Relaxed crystal structures

CsCu2Cl3 (Cmcm), relaxed in r2SCAN:
{"group": "Cmcm", "cell": {"a": 9.268, "b": 12.141, "c": 5.501}, "sites": [["Cs", "4c", 0, 0.6772, 0.25], ["Cu", "8e", 0.1437, 0, 0], ["Cl", "4c", 0, 0.1221, 0.25], ["Cl", "8g", 0.2768, 0.8868, 0.25]]}

CuAl2Cl7 (C2), relaxed in r2SCAN+rVV10:
{"group": "C2", "cell": {"a": 11.588, "b": 5.234, "c": 8.056, "beta": 98.48}, "sites": [["Cu", "2b", 0, 0.732, 0.5], ["Al", "4c", 0.0766, 0.2512, 0.2197], ["Cl", "2a", 0, 0.0028, 0], ["Cl", "4c", 0.9297, 0.4656, 0.2782], ["Cl", "4c", 0.1426, 0.9892, 0.4161], ["Cl", "4c", 0.2102, 0.4732, 0.1472]]}

CuAlCl4 (Pmn21), relaxed in r2SCAN+rVV10:
{"group": "Pmn2_1", "cell": {"a": 7.187, "b": 6.424, "c": 6.031}, "sites": [["Cu", "2a", 0, 0.1519, 0], ["Al", "2a", 0, 0.8296, 0.4926], ["Cl", "2a", 0, 0.1482, 0.3812], ["Cl", "2a", 0, 0.8197, 0.8494], ["Cl", "4b", 0.2586, 0.331, 0.8687]]}

CuAl2Cl7 (Cc), relaxed in r2SCAN+rVV10:
{"group": "Cc", "cell": {"a": 16.005, "b": 6.415, "c": 9.53, "beta": 92.92}, "sites": [["Cu", "4a", 0.6429, 0.6373, 0.7143], ["Al", "4a", -0.0002, 0.1535, -0.0159], ["Al", "4a", 0.782, 0.6739, 0.4167], ["Cl", "4a", 0.0963, 0.1895, 0.1484], ["Cl", "4a", 0.0344, 0.6695, 0.3052], ["Cl", "4a", 0.9647, 0.1557, 0.4475], ["Cl", "4a", 0.8924, 0.6686, 0.5741], ["Cl", "4a", 0.8173, 0.1703, 0.7366], ["Cl", "4a", 0.753, 0.6487, 0.8796], ["Cl", "4a", 0.6827, 0.174, 0.0189]]}
